Relaxed structures from a DFT study of interstitial O in a stack of amorphous Al2O3 between TaN(001) electrodes with 4.8 more O per nm²

They can include metastable forms and reference structures, such as a clean host or a free molecule. Learned potentials proposed many of the starting structures, and made any amorphous part.

A periodic cell (Al74N65O124Ta65), relaxed in r2SCAN:
328
Lattice="11.2093 0 0 0 11.2093 0 0.498 0.6534 28.3626" pbc="T T T"
Ta 0.115 2.166 -0.002
N 7.516 10.533 0.028
N 0.655 0.129 0.102
Ta 2.899 0.578 0.128
N 6.546 3.624 0.129
N 10.95 4.392 0.102
N 3.893 5.384 0.069
N 5.723 7.954 0.126
N 9.217 1.913 0.176
N 2.358 2.742 0.174
Ta 8.685 4.019 0.233
Ta 0.826 9.199 0.159
N 3.157 9.568 0.179
Ta 5.308 10.158 0.157
Ta 9.675 10.967 0.192
N 1.763 7.218 0.305
Ta 4.842 1.003 2.135
N 4.557 3.169 2.062
N 6.087 5.897 2.055
Ta 8.332 6.064 2.105
N 8.016 8.272 2.139
Ta 10.166 8.73 2.116
N 2.644 0.56 2.225
N 0.255 2.432 2.153
Ta 10.756 4.486 2.2
N 1.776 4.939 2.233
Ta 1.312 7.135 2.226
Ta 7.29 10.398 2.217
Ta 0.407 0.241 2.287
N 7.043 1.453 2.26
Ta 9.338 1.773 2.338
Ta 2.408 2.83 2.338
Ta 6.604 3.79 2.295
Ta 3.955 5.262 2.313
N 10.445 6.592 2.337
Ta 5.793 8.05 2.302
Ta 3.086 9.497 2.321
N 3.607 7.448 2.35
N 1.005 9.325 2.428
N 9.467 10.788 2.388
N 8.729 3.876 2.454
N 5.12 10.09 2.456
Ta 2.677 0.73 4.319
Ta 11.221 2.231 4.339
Ta 4.253 3.2 4.305
Ta 6.198 5.713 4.293
Ta 7.701 8.352 4.328
N 6.459 3.479 4.445
N 10.854 4.431 4.419
N 8.319 6.312 4.384
N 1.417 6.906 4.4
N 10.01 8.778 4.428
N 7.596 10.447 4.382
N 4.818 1.049 4.468
Ta 6.989 1.291 4.507
N 9.039 1.979 4.495
Ta 1.952 4.818 4.473
N 4.037 5.459 4.495
N 3.211 9.833 4.474
N 0.639 11.268 4.517
N 2.107 2.73 4.645
Ta 8.564 4.169 4.635
Ta 10.469 6.619 4.624
Ta 3.456 7.632 4.563
N 5.6 7.89 4.555
Ta 1.071 9.114 4.63
Ta 5.38 10.118 4.636
Ta 9.678 11.012 4.56
N 4.484 3.148 6.49
N 7.068 1.503 6.604
N 0.122 2.432 6.624
Ta 6.616 3.752 6.601
Ta 10.826 4.594 6.612
N 6.029 5.833 6.639
Ta 8.178 6.069 6.643
Ta 1.192 7.11 6.609
Ta 10.093 8.702 6.615
Ta 2.96 9.551 6.609
Ta 7.2 10.437 6.582
Ta 0.359 0.23 6.696
N 2.623 0.589 6.675
Ta 9.29 1.703 6.655
N 8.79 3.878 6.747
N 1.741 4.973 6.654
Ta 3.926 5.171 6.671
N 3.426 7.39 6.749
N 7.851 8.306 6.679
N 9.38 10.74 6.664
Ta 4.864 1.108 6.833
Ta 2.268 2.788 6.843
Ta 5.618 8.012 6.811
N 5.014 10.148 6.798
N 10.257 6.624 6.903
N 0.882 9.309 6.869
Ta 6.825 1.425 8.764
N 9.107 1.859 8.774
Ta 4.302 3.161 8.8
N 6.459 3.61 8.817
N 10.823 4.493 8.792
Ta 1.77 4.759 8.829
N 4.026 5.331 8.827
N 1.317 7.004 8.793
N 9.929 8.786 8.82
N 2.991 9.616 8.808
N 7.333 10.515 8.75
Ta 9.669 11.007 8.767
Ta 8.596 4.01 8.893
N 8.155 6.191 8.87
Ta 3.584 7.517 8.946
Ta 5.194 9.892 8.943
N 0.503 11.351 8.914
Ta 2.499 0.681 8.966
N 4.686 0.91 9.01
Ta 11.332 2.366 8.956
Ta 7.669 8.399 9.029
N 2.203 2.732 9.096
Ta 10.428 6.705 9.116
N 5.689 7.738 9.113
Ta 0.877 9.089 9.149
Ta 6.13 5.624 9.399
O 6.609 1.318 10.782
O 11.232 2.316 10.848
O 8.751 3.888 10.772
O 3.354 7.326 10.78
O 2.757 0.665 10.92
O 4.222 2.94 10.885
O 1.784 4.859 10.927
O 7.972 8.735 10.863
O 0.849 9.203 10.948
O 9.686 11.125 10.876
Al 4.701 1.033 10.999
O 10.531 6.415 10.964
O 4.972 10.246 10.951
O 6.153 5.307 11.187
Al 2.889 3.701 11.787
Al 8.876 9.86 11.825
Al 10.634 1.059 11.875
Al 0.655 5.849 11.932
Al 7.702 1.578 12.126
Al 9.607 3.86 12.281
Al 3.28 6.789 12.412
Al 4.262 9.576 12.415
O 9.36 2.108 12.639
O 1.52 7.199 12.746
Al 0.935 9.099 12.729
Al 2.456 0.714 12.761
O 4.418 0.972 12.785
Al 6.707 4.671 12.773
O 10.166 9.187 12.818
O 2.606 9.946 12.83
O 7.904 11.095 12.772
O 2.098 2.607 12.939
O 6.628 2.825 12.878
O 11.181 4.499 12.939
O 3.475 5.06 12.869
O 4.532 7.868 12.968
O 0.577 11.506 12.998
O 8.454 4.845 13.19
O 7.038 7.019 13.217
Al 5.452 1.919 13.865
Al 6.051 8.29 13.897
Al 8.446 6.41 13.998
O 5.188 9.932 13.983
Al 0.773 3.543 14.277
O 5.751 4.861 14.264
Al 3.982 4.537 14.528
O 10.029 7.076 14.452
O 7.88 9.11 14.532
Al 7.911 10.966 14.548
Al 9.942 8.97 14.575
O 0.599 9.267 14.659
O 2.652 0.421 14.776
O 6.644 1.017 14.852
O 4.264 2.74 14.851
Al 0.432 11.454 14.877
O 9.72 11.031 14.956
O 0.76 1.999 15.083
O 2.268 4.119 15.179
Al 3.897 10.392 15.161
Al 2.613 2.154 15.486
O 10.649 4.219 15.538
Al 6.037 5.995 15.588
O 4.013 6.106 15.598
O 7.817 6.239 15.613
Al 10.788 5.972 15.653
O 5.83 7.872 15.67
O 1.263 6.521 15.782
O 3.149 8.871 15.784
Al 1.479 8.315 15.882
Al 7.66 8.766 16.311
O 9.58 9.005 16.462
O 7.635 10.641 16.549
Al 6.326 0.702 16.584
Al 2.553 5.344 16.63
Al 4.243 7.748 16.644
O 4.773 11.047 16.597
O 0.357 11.118 16.684
Al 9.75 3.437 16.917
Al 9.704 11.013 16.874
O 8.14 4.063 17.046
O 9.639 1.694 17.212
O 9.936 6.317 17.159
O 2.517 1.869 17.251
O 3.96 4.241 17.338
O 6.1 5.445 17.268
Al 8.086 5.906 17.447
O 0.824 8.373 17.53
O 6.314 2.038 17.587
O 7.577 7.695 17.684
Al 10.313 7.936 17.702
Al 6.573 3.696 17.842
O 1.535 4.337 17.756
Al 1.525 0.495 17.899
O 3.133 6.844 17.852
O 4.949 8.804 17.987
Al 4.283 10.456 18.262
Al 2.954 3.255 18.408
O 2.585 10.436 18.359
O 10.212 3.891 18.637
Al 4.678 5.331 18.656
O 9.571 10.918 18.723
Al 1.838 7.668 18.847
Al 6.333 8.095 18.865
Al 9.975 1.467 18.956
Al 0.49 4.739 19.042
O 0.53 1.301 19.241
O 8.067 5.481 19.238
O 9.832 8.206 19.305
O 5.867 4.138 19.421
O 0.603 6.444 19.378
O 5.563 6.698 19.515
O 7.235 9.358 19.622
O 5.083 11.208 19.645
O 3.315 4.655 19.681
O 3.069 2.017 19.856
Al 8.99 9.708 19.961
Al 9.038 4.26 20.097
O 9.129 2.358 20.285
O 1.563 8.437 20.414
O 0.921 3.801 20.503
Al 6.581 5.543 20.51
Al 1.437 2.1 20.55
Al 11.012 7.691 20.589
Al 6.438 10.566 20.713
Al 4.371 1.214 20.975
O 8.174 11.021 21.034
O 10.092 5.357 21.183
Al 3.656 4.393 21.36
O 10.057 9.164 21.375
O 7.702 4.413 21.459
O 7.526 6.897 21.615
Al 8.662 1.343 21.661
O 4.953 5.543 21.686
O 5.932 0.728 21.805
O 5.819 9.222 21.79
Al 0.599 4.912 21.934
O 4.238 2.831 22.034
O 3.536 11.144 21.994
O 0.576 6.929 22.143
O 1.388 1.542 22.193
Al 1.801 8.335 22.242
Al 8.864 5.993 22.365
O 10.147 0.764 22.462
O 2.343 4.974 22.488
O 3.557 8.199 22.535
O 1.102 10 22.527
Al 10.567 10.252 22.593
Al 6.805 8.052 22.711
Al 4.441 9.797 22.788
O 7.691 2.118 22.916
Al 4.36 6.64 22.92
O 11.105 3.655 22.991
Al 2.118 11.327 23.032
Al 7.431 3.824 23.094
Al 11.172 1.951 23.33
O 9.596 7.276 23.378
Al 6.479 0.836 23.5
O 8.732 4.811 23.749
Al 4.506 3.055 23.799
O 5.841 7.037 23.783
O 5.939 4.155 23.94
O 7.666 8.989 23.887
Al 11.265 7.066 24.029
O 1.535 8.024 24.148
O 5.57 10.415 24.054
O 10.295 9.902 24.31
O 5.114 1.56 24.421
O 3.846 5.776 24.374
O 3.14 10.351 24.369
O 1.04 0.853 24.528
O 2.835 3.163 24.471
Al 2.289 4.93 24.508
O 0.491 5.415 24.514
Al 10.213 4.205 24.606
O 9.965 2.409 24.668
Al 9.12 8.541 24.718
O 7.754 11.519 24.685
Al 5.523 5.566 25.075
Al 2.394 8.953 25.345
Al 6.959 10.009 25.254
Al 4.485 11.33 25.336
Al 8.868 1.373 25.544
Al 11.262 10.78 25.513
Al 2.071 2.028 25.581
O 10.32 7.604 25.586
O 3.779 8.32 26.233
O 5.028 4.194 26.32
O 9.769 4.857 26.304
O 2.463 5.017 26.328
O 6.498 6.358 26.342
O 8.218 9.162 26.281
O 3.285 1.043 26.375
O 1.279 9.875 26.363
O 7.771 2.282 26.52
O 0.846 2.821 26.481
O 5.714 10.642 26.461
O 10.084 11.631 26.457
O 1.107 6.949 26.866
Ta 10.518 6.439 27.073
Ta 2.227 5.733 27.963
Ta 4.146 8.176 28.046
Ta 4.933 3.885 28.104
N 5.409 1.777 28.232
Ta 6.668 6.442 28.188
Ta 7.453 2.052 28.338
N 8.836 6.889 28.26
Ta 8.515 9.101 28.3
N 10.496 9.401 28.308

A periodic cell (Al74N65O123Ta65), relaxed in r2SCAN:
327
Lattice="11.2093 0 0 0 11.2093 0 0.498 0.6534 28.3626" pbc="T T T"
N 4.027 5.348 0.032
Ta 5.227 10.169 0.048
N 0.611 0.146 0.142
Ta 2.817 0.574 0.077
N 9.174 1.953 0.112
N 2.308 2.776 0.1
N 6.628 3.661 0.105
N 10.82 4.5 0.11
N 5.624 7.918 0.086
Ta 7.865 8.314 0.067
Ta 0.933 9.103 0.124
N 3.083 9.603 0.145
N 7.387 10.544 0.195
Ta 9.664 11.042 0.191
Ta 1.889 4.973 0.251
N 4.55 3.144 2.048
N 0.247 2.408 2.061
N 5.957 5.796 2.057
Ta 1.278 7.211 2.142
Ta 10.035 8.739 2.129
N 2.648 0.613 2.22
Ta 4.903 0.942 2.177
N 7.058 1.585 2.217
Ta 10.771 4.371 2.241
Ta 3.807 5.247 2.179
Ta 8.149 6.282 2.218
N 3.553 7.432 2.231
Ta 5.796 7.879 2.237
N 5.073 9.916 2.243
Ta 0.359 0.3 2.281
Ta 9.267 1.919 2.323
Ta 2.381 2.893 2.299
Ta 6.553 3.803 2.316
N 8.664 4.085 2.295
N 10.377 6.577 2.3
N 7.913 8.511 2.305
Ta 2.918 9.469 2.294
N 1.594 5.001 2.355
N 0.821 9.378 2.406
Ta 7.192 10.584 2.355
N 9.437 10.892 2.358
Ta 2.625 0.731 4.3
Ta 11.183 2.284 4.315
Ta 4.238 3.224 4.256
Ta 6.187 5.76 4.311
N 1.359 6.952 4.324
N 10.794 4.46 4.423
N 4.013 5.452 4.391
Ta 7.66 8.41 4.442
N 9.961 8.816 4.433
N 3.148 9.824 4.417
Ta 5.337 10.141 4.388
N 4.754 1.076 4.482
Ta 6.908 1.334 4.465
N 8.964 2.03 4.487
N 6.427 3.514 4.454
N 8.326 6.386 4.451
Ta 3.395 7.608 4.462
N 5.553 7.915 4.503
N 7.591 10.502 4.495
Ta 9.668 11.101 4.492
N 0.609 11.305 4.527
N 2.083 2.756 4.583
Ta 8.545 4.207 4.591
Ta 1.924 4.866 4.578
Ta 10.465 6.648 4.627
Ta 0.99 9.142 4.625
N 4.458 3.204 6.461
N 7.016 1.491 6.581
Ta 9.265 1.732 6.648
N 11.297 2.469 6.586
Ta 6.597 3.782 6.604
Ta 10.731 4.625 6.604
Ta 3.876 5.212 6.614
N 5.993 5.86 6.594
Ta 8.15 6.074 6.644
Ta 1.19 7.156 6.582
Ta 10.072 8.782 6.625
Ta 2.982 9.57 6.582
N 5.01 10.22 6.608
Ta 7.15 10.435 6.605
N 9.349 10.791 6.619
Ta 0.333 0.254 6.723
N 2.589 0.604 6.662
N 8.738 3.887 6.728
N 1.657 4.992 6.695
N 3.421 7.412 6.682
N 7.841 8.325 6.715
Ta 4.802 1.163 6.811
Ta 2.249 2.803 6.814
Ta 5.6 8.066 6.794
N 10.234 6.694 6.87
N 0.893 9.351 6.853
N 7.344 10.54 8.738
Ta 6.788 1.442 8.75
N 9.065 1.889 8.764
Ta 4.271 3.163 8.777
N 6.433 3.631 8.804
N 10.794 4.511 8.776
Ta 1.764 4.789 8.816
N 3.992 5.343 8.788
N 1.309 7.039 8.769
N 9.921 8.818 8.821
N 2.981 9.635 8.774
Ta 9.652 11.028 8.756
Ta 11.286 2.371 8.932
Ta 8.577 4.035 8.902
N 8.13 6.219 8.864
Ta 3.544 7.529 8.933
Ta 5.164 9.923 8.872
N 0.485 11.362 8.939
Ta 2.468 0.702 8.961
N 4.658 0.923 8.985
Ta 7.642 8.424 9.04
N 2.164 2.755 9.068
Ta 10.423 6.724 9.081
N 5.653 7.748 9.064
Ta 0.871 9.125 9.143
Ta 6.108 5.643 9.394
O 6.595 1.332 10.763
O 11.199 2.33 10.827
O 8.742 3.926 10.769
O 3.341 7.31 10.75
O 2.736 0.676 10.901
O 4.196 2.945 10.858
O 1.763 4.867 10.911
O 10.539 6.439 10.929
O 7.947 8.746 10.864
O 0.843 9.204 10.938
O 4.958 10.257 10.911
O 9.665 11.134 10.871
Al 4.685 1.034 10.981
O 6.13 5.322 11.178
Al 2.869 3.703 11.781
Al 8.864 9.87 11.828
Al 10.62 1.068 11.865
Al 0.638 5.857 11.928
Al 7.678 1.577 12.126
Al 9.588 3.865 12.286
Al 3.269 6.801 12.403
Al 4.265 9.61 12.401
O 9.337 2.114 12.624
O 1.512 7.207 12.727
Al 0.924 9.113 12.73
Al 2.442 0.716 12.761
O 4.414 0.964 12.762
Al 6.686 4.692 12.778
O 10.152 9.184 12.813
O 2.597 9.954 12.802
O 7.883 11.097 12.771
O 2.09 2.596 12.915
O 6.605 2.834 12.865
O 11.164 4.506 12.938
O 3.46 5.069 12.855
O 4.529 7.885 12.923
O 0.557 11.5 12.987
O 8.436 4.846 13.193
O 7.018 7.004 13.217
Al 5.435 1.919 13.858
Al 6.032 8.287 13.891
Al 8.429 6.409 14.013
O 5.173 9.932 13.98
Al 0.727 3.563 14.31
O 5.73 4.867 14.266
Al 3.959 4.545 14.524
O 10.015 7.071 14.456
O 7.869 9.102 14.529
Al 9.93 8.964 14.578
Al 7.894 10.959 14.553
O 0.588 9.259 14.654
O 2.654 0.421 14.757
O 6.624 1.013 14.843
O 4.241 2.746 14.826
Al 0.394 11.454 14.875
O 9.703 11.025 14.954
O 0.741 1.995 15.063
O 2.243 4.121 15.168
Al 3.885 10.384 15.173
Al 2.598 2.152 15.469
O 10.611 4.217 15.554
Al 6.021 6.001 15.593
O 3.985 6.11 15.593
O 7.801 6.241 15.623
Al 10.76 5.974 15.679
O 5.811 7.872 15.661
O 1.239 6.516 15.79
O 3.134 8.859 15.782
Al 1.46 8.312 15.894
Al 7.645 8.759 16.314
O 9.569 9.001 16.468
O 7.622 10.637 16.542
Al 6.308 0.695 16.581
Al 2.533 5.334 16.638
O 4.771 11.021 16.601
Al 4.228 7.74 16.655
O 0.343 11.114 16.676
Al 9.699 3.425 16.944
Al 9.687 10.998 16.895
O 8.093 4.067 17.053
O 9.605 1.677 17.227
O 2.514 1.86 17.226
O 9.908 6.322 17.177
O 3.942 4.244 17.329
O 6.068 5.477 17.276
Al 8.062 5.905 17.479
O 0.81 8.365 17.54
O 6.263 2.047 17.553
O 1.514 4.313 17.746
O 7.569 7.698 17.693
Al 10.295 7.939 17.729
Al 6.51 3.702 17.823
Al 1.528 0.486 17.887
O 3.125 6.83 17.873
O 4.951 8.779 17.994
O 2.591 10.424 18.331
Al 4.291 10.433 18.279
Al 2.951 3.236 18.406
O 10.16 3.88 18.65
Al 4.641 5.353 18.666
O 9.558 10.894 18.749
Al 1.812 7.654 18.873
Al 6.331 8.079 18.891
Al 9.972 1.441 18.973
Al 0.455 4.708 19.024
O 0.529 1.29 19.205
O 8.05 5.485 19.271
O 9.842 8.221 19.338
O 5.811 4.135 19.393
O 0.569 6.414 19.36
O 5.572 6.687 19.56
O 5.121 11.164 19.648
O 3.293 4.633 19.681
O 7.24 9.307 19.682
O 3.061 1.983 19.835
Al 8.99 9.684 20.031
Al 8.978 4.231 20.166
O 9.186 2.31 20.335
O 1.512 8.434 20.429
Al 1.428 2.071 20.532
O 0.887 3.775 20.488
Al 6.57 5.479 20.526
Al 11.015 7.671 20.608
Al 6.433 10.511 20.779
Al 4.357 1.117 20.989
O 8.168 10.982 21.075
Al 3.723 4.314 21.334
O 10.034 5.285 21.268
O 7.572 4.248 21.389
O 10.024 9.069 21.495
Al 8.702 1.289 21.699
O 4.955 5.513 21.694
O 5.925 0.695 21.846
O 7.674 6.835 21.816
Al 0.578 4.93 21.868
O 5.857 9.131 21.865
O 3.521 10.946 21.861
O 4.234 2.753 22.015
O 1.335 1.475 22.146
O 0.558 6.833 22.085
Al 1.727 8.249 22.308
O 2.365 4.954 22.413
O 10.137 0.65 22.537
O 3.491 8.104 22.486
Al 9.047 6.061 22.591
O 1.126 9.928 22.679
Al 10.583 10.136 22.743
Al 6.834 7.984 22.824
Al 4.415 9.693 22.815
O 7.755 2.088 22.946
Al 4.306 6.603 22.912
Al 2.23 11.337 23.046
O 11.249 3.673 23.077
Al 7.351 3.795 23.064
Al 11.184 1.885 23.321
Al 6.581 0.806 23.527
O 8.738 4.708 23.712
Al 4.437 2.764 23.83
O 5.766 6.994 23.805
O 5.833 4.138 23.905
O 9.788 7.093 23.904
O 3.303 1.215 24.011
O 5.633 10.434 24.016
O 7.739 8.777 24.08
Al 2.274 4.929 24.216
O 1.537 7.847 24.322
O 3.279 10.05 24.354
O 0.924 0.782 24.544
O 3.709 5.907 24.469
O 10.326 9.752 24.479
O 9.979 2.36 24.64
Al 10.232 4.125 24.589
O 5.545 1.661 24.662
O 2.943 3.426 24.712
O 7.874 11.379 24.659
Al 11.331 6.95 24.782
O 0.625 5.279 24.859
Al 5.436 5.529 25.022
Al 9.2 8.423 25.062
Al 4.465 11.437 25.162
Al 2.218 1.917 25.336
Al 6.967 9.952 25.259
Al 2.499 8.871 25.367
Al 8.887 1.314 25.494
Al 11.296 10.754 25.57
O 9.545 4.587 26.231
O 4.942 4.231 26.34
O 6.482 6.312 26.294
O 10.543 7.595 26.257
O 0.985 2.744 26.398
O 3.735 8.172 26.403
O 8.187 9.128 26.43
O 1.366 9.846 26.38
O 5.678 10.637 26.438
O 3.294 1.019 26.462
O 7.775 2.177 26.512
O 10.083 11.631 26.494
Ta 9.323 4.628 28.007
Ta 4.888 3.868 28.092
Ta 6.63 6.459 28.108
Ta 0.593 2.936 28.176
Ta 3.942 8.104 28.241
N 5.384 1.774 28.268
Ta 7.43 2.115 28.314
N 8.722 6.729 28.34
Ta 10.72 7.47 28.285
N 1.734 7.608 28.301
N 10.453 9.589 28.324
